Relaxed surfaces of YIn2Sn (P4/mmm)

Miller indices refer to the conventional cell with roughly a = 4.5 Å, c = 4.8 Å. A slab's termination, or an adsorbate's site, needn't be the most stable one. Unless it was free, the lattice is the bulk crystal's, which may come from another functional.

A (111) slab (12 In, 6 Sn and 6 Y atoms), relaxed in r2SCAN:
24
Lattice="6.4406 0 0 3.2203 5.807 0 0 0 28.6989" pbc="T T F"
In 1.595 1.201 7.462
In 4.846 1.201 7.462
Sn 3.22 4.117 7.555
Y 6.441 4.095 7.845
In 4.793 5.25 10.294
In 8.088 5.25 10.294
Y 3.22 2.331 10.433
Sn 6.441 2.264 10.352
Sn 3.22 0.437 13.002
Y 6.441 0.466 13.03
In 4.826 3.367 13.028
In 8.055 3.367 13.028
In 1.614 1.553 15.671
In 4.826 1.553 15.671
Sn 3.22 4.483 15.697
Y 6.441 4.455 15.669
Y 3.22 2.589 18.266
Sn 6.441 2.656 18.347
In 4.868 5.478 18.405
In 8.013 5.478 18.405
Y 6.441 0.825 20.854
Sn 3.22 0.803 21.144
In 4.846 3.72 21.237
In 8.035 3.72 21.237

A (221) slab (28 In, 14 Sn and 14 Y atoms), relaxed in r2SCAN:
56
Lattice="6.4406 0 0 0 20.3741 0 0 0 25.9931" pbc="T T F"
In 1.54 1.654 7.658
In 4.9 1.654 7.658
Sn 0 19.285 8.319
Sn 3.22 9.151 8.359
Y 0 9.063 8.622
Y 3.22 19.326 8.663
In 1.651 6.336 8.923
In 4.789 6.336 8.923
In 1.624 16.53 9.026
In 4.817 16.53 9.026
Sn 0 3.603 9.638
Sn 3.22 13.794 9.77
Y 3.22 3.585 9.981
Y 0 13.874 10.086
In 1.643 11.062 10.52
In 4.798 11.062 10.52
In 1.555 0.787 10.728
In 4.885 0.787 10.728
Sn 0 8.173 11.5
Y 3.22 8.249 11.513
Y 0 18.381 11.583
Sn 3.22 18.354 11.554
In 1.585 5.384 12.093
In 4.856 5.384 12.093
In 1.649 15.532 12.225
In 4.792 15.532 12.225
Y 0 2.549 12.997
Sn 3.22 2.549 12.997
Sn 0 12.736 12.997
Y 3.22 12.736 12.997
In 1.649 9.939 13.768
In 4.792 9.939 13.768
In 1.585 20.087 13.901
In 4.856 20.087 13.901
Y 0 7.09 14.41
Sn 3.22 7.117 14.439
Y 3.22 17.222 14.48
Sn 0 17.298 14.493
In 1.555 4.31 15.265
In 4.885 4.31 15.265
In 1.643 14.409 15.473
In 4.798 14.409 15.473
Y 0 11.597 15.907
Y 3.22 1.512 16.012
Sn 3.22 11.677 16.223
Sn 0 1.494 16.355
In 1.624 8.941 16.968
In 4.817 8.941 16.968
In 1.651 19.135 17.07
In 4.789 19.135 17.07
Y 3.22 6.146 17.33
Y 0 16.408 17.371
Sn 3.22 16.32 17.634
Sn 0 6.186 17.674
In 1.54 3.443 18.335
In 4.9 3.443 18.335

A (001) slab (6 In, 3 Sn and 3 Y atoms), relaxed in r2SCAN with the first 4 atoms held:
12
Lattice="4.5542 0 0 0 4.5542 0 0 0 27.3808" pbc="T T F"
In 2.277 0 12.482
In 0 2.277 12.482
Y 0 0 14.898
Sn 2.277 2.277 14.898
In 2.277 0 7.484
In 0 2.277 7.484
Sn 2.277 2.277 9.899
Y 0 0 10.217
In 2.277 0 17.284
In 0 2.277 17.284
Y 0 0 19.522
Sn 2.277 2.277 19.797

A (110) slab (20 In, 10 Sn and 10 Y atoms), relaxed in r2SCAN:
40
Lattice="6.4406 0 0 0 9.6647 0 0 0 31.4015" pbc="T T F"
Sn 0 0 7.768
Y 3.22 0 7.982
In 1.584 2.497 9.101
In 4.856 2.497 9.101
In 1.584 7.167 9.101
In 4.856 7.167 9.101
Sn 3.22 4.832 10.613
Y 0 4.832 10.838
Sn 3.22 0 10.993
Y 0 0 11.066
In 1.626 2.43 12.436
In 4.815 2.43 12.436
In 1.626 7.234 12.436
In 4.815 7.234 12.436
Sn 0 4.832 14.034
Y 3.22 4.832 14.031
Sn 0 0 14.173
Y 3.22 0 14.156
In 1.61 2.416 15.701
In 4.83 2.416 15.701
In 1.61 7.248 15.701
In 4.83 7.248 15.701
Y 0 4.832 17.246
Sn 3.22 4.832 17.228
Y 0 0 17.37
Sn 3.22 0 17.368
In 1.595 2.402 18.966
In 4.846 2.402 18.966
In 1.595 7.263 18.966
In 4.846 7.263 18.966
Y 3.22 4.832 20.335
Sn 0 4.832 20.409
Y 3.22 0 20.564
Sn 0 0 20.788
In 1.636 2.335 22.3
In 4.804 2.335 22.3
In 1.636 7.33 22.3
In 4.804 7.33 22.3
Y 0 4.832 23.419
Sn 3.22 4.832 23.633
